Relaxed crystal structures

MnSeS (Pmn21), relaxed in r2SCAN:
{"group": "Pmn2_1", "cell": {"a": 3.903, "b": 5.075, "c": 6.219}, "sites": [["Mn", "2a", 0, 0.7744, 0], ["S", "2a", 0, 0.9262, 0.3877], ["Se", "2a", 0, 0.5727, 0.6064]]}

KMn2HS2 (P4/mmm), relaxed in r2SCAN:
{"group": "P4/mmm", "cell": {"a": 3.92, "c": 7.159}, "sites": [["H", "1a", 0, 0, 0], ["K", "1b", 0, 0, 0.5], ["Mn", "2f", 0, 0.5, 0], ["S", "2h", 0.5, 0.5, 0.2285]]}

NaMn2HS2 (I4mm), relaxed in r2SCAN:
{"group": "I4mm", "cell": {"a": 3.917, "c": 14.275}, "sites": [["H", "2a", 0, 0, 0], ["Na", "2a", 0, 0, 0.1933], ["Mn", "4b", 0, 0.5, -0.0087], ["S", "2a", 0, 0, 0.3855], ["S", "2a", 0, 0, 0.6151]]}

LiMn2HS2 (I-4m2), relaxed in r2SCAN:
{"group": "I-4m2", "cell": {"a": 3.923, "c": 12.681}, "sites": [["H", "2a", 0, 0, 0], ["Li", "2c", 0, 0.5, 0.25], ["Mn", "4f", 0, 0.5, -0.016], ["S", "4e", 0, 0, 0.3699]]}

Mn4SeS3 (P-6m2), relaxed in r2SCAN:
{"group": "P-6m2", "cell": {"a": 3.659, "c": 12.207}, "sites": [["Se", "1c", "1/3", "2/3", 0], ["Mn", "2g", 0, 0, 0.1326], ["S", "2i", "2/3", "1/3", 0.2544], ["Mn", "2g", 0, 0, 0.3773], ["S", "1d", "1/3", "2/3", 0.5]]}
